Relaxed structures: R3m MoS2(0001) on P-6m2 GaSe(0001)

4 cells of MoS2(0001) on 3 of GaSe(0001), with [11-20] along [1-100]; the film is strained by +2.5% and +2.5% in the plane and −1.0% along its normal. The learned potential PET-MAD placed the film on the substrate, for up to three pairs of terminations. DFT then relaxed up to 6 Å on each side of the interface, with the rest of the substrate held and the rest of the film rigid, and the same atoms of each slab alone.

The strained slab of R3m MoS2(0001) alone (16 Mo and 32 S atoms), relaxed in r2SCAN+rVV10:
48
Lattice="0 6.5122 0 -5.6397 -3.2561 0 0 0 34.56" pbc="T T F"
S -4.593 -0.281 6.577
S -1.773 1.346 6.577
S -4.593 2.975 6.577
S -1.773 4.603 6.577
Mo -3.653 -1.909 8.107
Mo -0.833 -0.282 8.107
Mo -3.653 1.347 8.107
Mo -0.833 2.975 8.107
S -4.593 -0.281 9.636
S -1.773 1.347 9.636
S -4.593 2.975 9.636
S -1.773 4.603 9.636
S -5.532 -1.91 12.677
S -2.712 -0.282 12.677
S -5.532 1.346 12.677
S -2.712 2.974 12.677
Mo -4.593 -0.281 14.211
Mo -1.773 1.347 14.211
Mo -4.593 2.975 14.211
Mo -1.773 4.603 14.211
S -5.532 -1.91 15.744
S -2.712 -0.282 15.744
S -5.532 1.346 15.744
S -2.712 2.974 15.744
S -3.652 -1.91 18.818
S -0.832 -0.282 18.818
S -3.652 1.346 18.818
S -0.832 2.974 18.818
Mo -5.532 -1.909 20.352
Mo -2.713 -0.281 20.352
Mo -5.532 1.347 20.352
Mo -2.713 2.975 20.352
S -3.652 -1.91 21.886
S -0.832 -0.282 21.886
S -3.652 1.346 21.886
S -0.832 2.974 21.886
S -4.591 -0.277 24.912
S -1.771 1.351 24.912
S -4.591 2.979 24.912
S -1.771 4.607 24.912
Mo -3.652 -1.906 26.445
Mo -0.832 -0.278 26.445
Mo -3.652 1.351 26.445
Mo -0.832 2.978 26.445
S -4.591 -0.278 27.979
S -1.772 1.351 27.979
S -4.591 2.978 27.979
S -1.772 4.607 27.979

The interface (24 Ga, 16 Mo, 32 S and 24 Se atoms), relaxed in r2SCAN+rVV10:
96
Lattice="0 6.5122 0 -5.6397 -3.2561 0 0 0 67.2" pbc="T T F"
Se -3.761 0.003 6.83
Se -0.001 0.003 6.83
Se -1.881 3.259 6.83
Ga -1.882 -1.083 7.992
Ga -3.762 2.173 7.992
Ga -0.002 2.173 7.992
Ga -5.639 -1.085 10.432
Ga -3.759 2.171 10.432
Ga -1.879 5.427 10.432
Se -3.76 0 11.593
Se 0 0 11.593
Se -1.88 3.256 11.593
Se -3.76 -2.171 14.86
Se -1.88 1.085 14.86
Se 0 4.341 14.86
Ga -3.76 0 16.018
Ga 0 0 16.018
Ga -1.88 3.256 16.018
Ga -3.76 0 18.45
Ga 0 0 18.45
Ga -1.88 3.256 18.45
Se -3.76 -2.171 19.608
Se -1.88 1.085 19.608
Se 0 4.341 19.608
Se -3.76 0 22.875
Se 0 0 22.875
Se -1.88 3.256 22.875
Ga -1.88 -1.085 24.033
Ga -3.76 2.171 24.033
Ga 0 2.171 24.033
Ga -1.88 -1.085 26.464
Ga -3.76 2.171 26.464
Ga 0 2.171 26.464
Se -3.76 0 27.621
Se 0 0 27.621
Se -1.88 3.256 27.621
Se -3.76 -2.171 30.888
Se -1.88 1.085 30.888
Se 0 4.341 30.888
Ga -3.76 -0.001 32.04
Ga 0 0.001 32.043
Ga -1.879 3.257 32.042
Ga -5.638 -3.256 34.472
Ga -3.76 -0.005 34.466
Ga -1.88 3.258 34.471
Se -5.632 1.085 35.622
Se -1.887 1.086 35.618
Se -3.759 4.338 35.629
S -3.802 -0.859 39.009
S -0.971 0.754 39.015
S -3.802 2.385 39.003
S -0.994 4.011 39.014
Mo -2.857 0.761 40.538
Mo -0.042 2.388 40.541
Mo -2.867 4.016 40.539
Mo -0.042 5.638 40.539
S -3.802 -0.865 42.068
S -0.978 0.757 42.069
S -3.802 2.385 42.067
S -0.987 4.013 42.069
S -4.742 -2.498 45.109
S -1.922 -0.87 45.109
S -4.742 0.758 45.109
S -1.922 2.386 45.109
Mo -3.803 -0.869 46.643
Mo -0.983 0.759 46.643
Mo -3.803 2.387 46.643
Mo -0.983 4.015 46.643
S -4.742 -2.498 48.177
S -1.923 -0.87 48.177
S -4.742 0.758 48.177
S -1.923 2.386 48.177
S -2.862 0.758 51.25
S -0.042 2.386 51.25
S -2.862 4.014 51.25
S -0.042 5.642 51.25
Mo -4.743 -2.497 52.785
Mo -1.923 -0.869 52.785
Mo -4.743 0.759 52.785
Mo -1.923 2.387 52.785
S -2.862 0.758 54.318
S -0.043 2.386 54.318
S -2.862 4.014 54.318
S -0.043 5.642 54.318
S -3.801 -0.865 57.344
S -0.981 0.763 57.344
S -3.801 2.391 57.344
S -0.981 4.019 57.344
Mo -2.862 0.762 58.878
Mo -0.043 2.39 58.878
Mo -2.862 4.018 58.878
Mo -0.043 5.646 58.878
S -3.802 -0.866 60.411
S -0.982 0.762 60.411
S -3.802 2.39 60.411
S -0.982 4.018 60.411
